Relaxed point defects in Cd2GeAs4 (Pnma)

Each is one defect in a periodic cell, named by the atoms that it adds and removes. Nearby atoms may have rearranged, and its site needn't be the most stable one. Unless it was free, the lattice is the bulk crystal's, which may come from another functional.

One Cd vacancy (As48Cd23Ge12), relaxed in r2SCAN:
83
Lattice="7.2921 7.4665 0 7.2921 0 12.738 29.1684 7.4665 0" pbc="T T T"
As 21.212 5.539 0.446
As 13.867 5.611 0.444
As 6.606 5.671 0.472
As 4.438 1.841 1.021
Ge 18.847 5.594 1.012
As 19.051 9.345 1.02
As 26.34 9.32 1.014
Ge 33.408 13.048 0.974
Ge 11.497 5.665 1.063
Cd 7.999 3.687 1.667
Cd 22.611 7.547 1.659
Cd 15.292 7.605 1.657
Cd 29.855 10.883 1.724
Cd 22.573 11.072 1.662
As 10.631 3.677 2.234
As 17.936 7.533 2.228
As 25.236 7.509 2.237
As 10.429 7.58 2.177
As 25.213 11.126 2.223
As 32.503 11.131 2.215
As 29.015 7.545 3.946
As 6.984 3.682 4.145
As 14.268 3.67 4.148
As 14.27 7.541 4.132
As 21.575 7.535 4.142
As 28.866 11.123 4.174
Cd 11.584 7.622 4.572
Cd 11.627 3.615 4.716
Cd 26.439 7.525 4.679
Cd 18.937 7.589 4.716
Cd 26.22 11.058 4.702
Cd 33.512 11.068 4.682
As 8.105 1.872 5.349
Ge 37.041 13.126 5.313
Ge 15.168 5.611 5.363
Ge 22.491 5.604 5.358
As 22.689 9.34 5.365
As 29.979 9.301 5.364
As 10.234 5.621 5.915
As 17.53 5.595 5.947
As 24.854 5.624 5.933
As 18.92 9.331 6.808
As 26.214 9.313 6.783
As 33.503 9.307 6.761
As 35.635 13.085 7.345
Ge 6.687 1.867 7.372
As 13.766 5.603 7.406
As 21.078 5.602 7.391
Ge 21.279 9.341 7.401
Ge 28.568 9.331 7.391
Cd 17.517 3.832 8.038
Cd 10.206 3.88 8.003
Cd 17.514 7.335 8.046
Cd 24.824 7.339 8.034
Cd 32.108 7.334 8.024
Cd 32.132 11.312 8.007
As 14.88 3.803 8.639
As 14.878 7.414 8.623
As 22.187 7.407 8.615
As 29.466 7.392 8.604
As 29.491 11.265 8.605
As 36.741 11.286 8.565
As 11.226 3.801 10.47
As 18.54 3.807 10.518
As 18.521 7.407 10.521
As 25.836 7.401 10.516
As 33.134 7.396 10.5
As 33.147 11.265 10.499
Cd 21.174 3.867 11.084
Cd 13.839 3.96 11.143
Cd 28.477 7.275 11.097
Cd 13.906 7.353 11.142
Cd 21.153 7.368 11.094
Cd 35.809 11.231 11.075
Ge 10.31 1.887 11.719
As 17.407 5.6 11.74
As 24.721 5.59 11.721
Ge 24.927 9.337 11.73
Ge 32.224 9.332 11.717
As 39.27 13.063 11.688
As 29.857 9.321 12.308
As 37.142 9.312 12.35
As 22.565 9.363 12.325
